Relaxed crystal structures

CaAl2H2 (P-3m1), relaxed in r2SCAN:
{"group": "P-3m1", "cell": {"a": 4.427, "c": 4.521}, "sites": [["Ca", "1a", 0, 0, 0], ["Al", "2d", "1/3", "2/3", 0.4559], ["H", "2d", "1/3", "2/3", 0.0814]]}

CaMo2Al4 (I4/mmm), relaxed in r2SCAN:
{"group": "I4/mmm", "cell": {"a": 6.754, "c": 5.329}, "sites": [["Ca", "2a", 0, 0, 0], ["Mo", "4d", 0, 0.5, 0.25], ["Al", "8h", 0.3045, 0.3045, 0]]}

CaMo2Al4H (I4/mmm), relaxed in r2SCAN:
{"group": "I4/mmm", "cell": {"a": 6.754, "c": 5.381}, "sites": [["Ca", "2a", 0, 0, 0], ["Mo", "4d", 0, 0.5, 0.25], ["Al", "8h", 0.2976, 0.2976, 0], ["H", "2b", 0, 0, 0.5]]}

CaAl2H2 (P6/mmm), relaxed in r2SCAN:
{"group": "P6/mmm", "cell": {"a": 4.574, "c": 3.861}, "sites": [["Ca", "1a", 0, 0, 0], ["Al", "2d", "1/3", "2/3", 0.5], ["H", "2c", "1/3", "2/3", 0]]}

CaBeAl2Si (I4mm), relaxed in r2SCAN:
{"group": "I4mm", "cell": {"a": 4.096, "c": 10.312}, "sites": [["Ca", "2a", 0, 0, 0], ["Al", "4b", 0, 0.5, 0.2541], ["Be", "2a", 0, 0, 0.3812], ["Si", "2a", 0, 0, 0.6]]}

CaBeAl2B (I4mm), relaxed in r2SCAN:
{"group": "I4mm", "cell": {"a": 3.836, "c": 9.99}, "sites": [["Ca", "2a", 0, 0, 0], ["Al", "4b", 0, 0.5, 0.242], ["Be", "2a", 0, 0, 0.4037], ["B", "2a", 0, 0, 0.6089]]}

CaAl3B (I4mm), relaxed in r2SCAN:
{"group": "I4mm", "cell": {"a": 4.024, "c": 10.168}, "sites": [["Ca", "2a", 0, 0, 0], ["Al", "4b", 0, 0.5, 0.2339], ["Al", "2a", 0, 0, 0.4024], ["B", "2a", 0, 0, 0.6189]]}

CaBeAl3 (I4mm), relaxed in r2SCAN:
{"group": "I4mm", "cell": {"a": 4.076, "c": 11.03}, "sites": [["Ca", "2a", 0, 0, 0], ["Al", "4b", 0, 0.5, 0.266], ["Be", "2a", 0, 0, 0.3912], ["Al", "2a", 0, 0, 0.6078]]}
